Relaxed structures from a DFT study of the aqueous cleavage of the Ge-O bond of Ge(OH)3-OSiH3 (a cluster model of SiGe's oxide) by OH⁻; 3 further explicit waters

They can include metastable forms and fragments. Learned potentials proposed many of the starting structures.

The reactants' complex (1 Ge, 13 H, 8 O and 1 Si atoms, charge -1, singlet), relaxed in B3LYP-D4 in a continuum of water:
23
pbc="F F F"
O 1.248 0.126 -1.782
Ge 1.037 -0.477 -0.106
O 0.365 -2.141 -0.191
O 0.185 0.59 0.945
O 2.727 -0.785 0.401
Si 3.675 -0.277 1.645
O -2.283 -1.515 -0.869
O -2.246 -0.248 1.517
O -1.411 0.668 -2.431
O -1.136 2.484 -0.34
H 0.355 0.335 -2.152
H -0.58 -2.095 -0.464
H -0.58 1.809 0.161
H 3.843 1.199 1.626
H 5.002 -0.92 1.485
H 3.098 -0.669 2.957
H -3.04 -2.103 -1.006
H -2.795 0.55 1.547
H -2.425 -1.076 0.012
H -1.41 1.378 -1.746
H -1.797 -0.109 -1.971
H -0.522 3.194 -0.578
H -1.308 0.084 1.341

The products' complex (1 Ge, 13 H, 8 O and 1 Si atoms, charge -1, singlet), relaxed in B3LYP-D4 in a continuum of water:
23
pbc="F F F"
O 1.264 -2.148 1.138
Ge 1.499 -0.504 1.76
O 2.111 0.604 0.525
O 0.033 0.138 2.541
O 0.279 0.763 -1.298
Si 0.39 1.549 -2.703
O 2.722 -0.743 3.028
O -0.26 -1.845 -1.068
O -2.799 -1.388 0.097
O -1.562 1.019 0.51
H 0.701 -2.118 0.312
H 1.427 0.706 -0.223
H -0.591 0.514 1.865
H -0.611 2.655 -2.82
H 0.164 0.653 -3.879
H 1.734 2.175 -2.902
H 2.904 0.07 3.525
H -1.174 -1.821 -0.708
H -0.046 -0.881 -1.227
H -2.469 -0.479 0.302
H -2.878 -1.825 0.958
H -1.962 1.901 0.506
H -0.875 1.005 -0.238

An intermediate (1 Ge, 13 H, 8 O and 1 Si atoms, charge -1, singlet), relaxed in B3LYP-D4 in a continuum of water:
23
pbc="F F F"
O 1.199 -1.072 0.936
Ge -0.26 -1.125 -0.164
O -0.918 -2.756 -0.622
O -1.025 0.416 -0.776
O 0.895 -1.116 -1.664
Si 0.809 -0.409 -3.128
O 0.738 2.548 -0.224
O -1.419 -1.059 1.324
O -1.441 1.115 2.902
O 1.271 1.362 2.286
H 1.995 -1.112 0.381
H -0.448 -3.071 -1.41
H -1.779 0.656 -0.215
H 1.062 1.056 -3.08
H 1.85 -1.013 -4.004
H -0.511 -0.617 -3.788
H 0.119 1.845 -0.52
H -1.333 -1.851 1.875
H -1.477 0.314 2.308
H 0.337 1.392 2.596
H -1.991 1.78 2.462
H 1.327 0.478 1.854
H 1 2.241 0.672

An intermediate (1 Ge, 13 H, 8 O and 1 Si atoms, charge -1, singlet), relaxed in B3LYP-D4 in a continuum of water:
23
pbc="F F F"
O 1.387 1.269 -1.615
Ge 0.682 -0.234 -0.905
O 1.746 -1.668 -0.635
O -0.917 -0.171 -0.133
O 0.038 -0.859 -2.536
Si -1.472 -1.2 -3.053
O -1.121 0.665 2.333
O 1.636 0.452 0.797
O 0.81 -0.906 2.931
O 0.41 2.624 1.721
H 1.135 1.313 -2.551
H 1.577 -2.311 -1.342
H -0.978 0.16 0.828
H -2.117 -2.28 -2.259
H -2.367 -0.012 -3.022
H -1.379 -1.664 -4.463
H -2.01 0.698 2.711
H 1.44 -0.142 1.583
H 1.275 1.347 1.073
H 0.572 -1.819 2.713
H -0.047 -0.359 2.803
H -0.307 1.951 2.01
H 0.007 3.145 1.011
